Relaxed point defects in Hf2N (Pnnm)

Each is one defect in a periodic cell, named by the atoms that it adds and removes. Nearby atoms may have rearranged, and its site needn't be the most stable one. Unless it was free, the lattice is the bulk crystal's, which may come from another functional.

One N vacancy (Hf32N15), relaxed in r2SCAN:
47
Lattice="-5.1852 -5.4892 6.4583 5.1852 -5.4892 6.4583 5.1852 5.4892 6.4583" pbc="T T T"
Hf 1.215 -0.984 1.668
Hf -1.38 -1.774 3.216
N 0 0 3.272
N -2.598 -2.752 4.841
Hf 1.201 -0.971 4.841
N 2.593 -2.741 4.858
N 0 -5.489 6.458
Hf 1.398 -3.718 6.458
Hf -1.399 -1.774 6.458
Hf 3.808 -1.798 6.458
N 0 0 6.458
N 5.185 0 6.458
Hf 3.82 3.689 6.458
Hf 1.193 -6.466 8.074
Hf -1.193 -4.513 8.074
Hf 3.97 -4.505 8.126
N -2.598 -2.752 8.076
N 2.593 -2.741 8.059
Hf 1.201 -0.971 8.075
Hf 6.394 -0.959 8.068
Hf 3.976 0.959 8.068
N 0 0 9.645
Hf -1.397 -7.268 9.686
N 0 -5.489 9.688
Hf 1.397 -3.711 9.686
Hf 6.565 -3.715 9.674
Hf -1.38 -1.774 9.701
Hf 3.788 -1.779 9.689
N 5.185 0 9.687
Hf 6.582 1.779 9.689
Hf 1.215 -0.984 11.249
Hf 1.209 -6.448 11.306
Hf -1.209 -4.53 11.306
Hf 3.984 -4.518 11.3
N 2.592 -2.748 11.316
N 7.784 -2.737 11.299
Hf 6.378 -0.977 11.3
Hf 3.992 0.977 11.3
Hf 1.365 -9.179 12.917
Hf 1.378 -3.691 12.917
Hf 6.585 -3.715 12.917
Hf 3.788 -1.771 12.917
Hf 3.984 -4.518 14.533
N 2.592 -2.748 14.517
N 7.784 -2.737 14.534
Hf 6.565 -3.715 16.159
Hf 3.97 -4.505 17.707
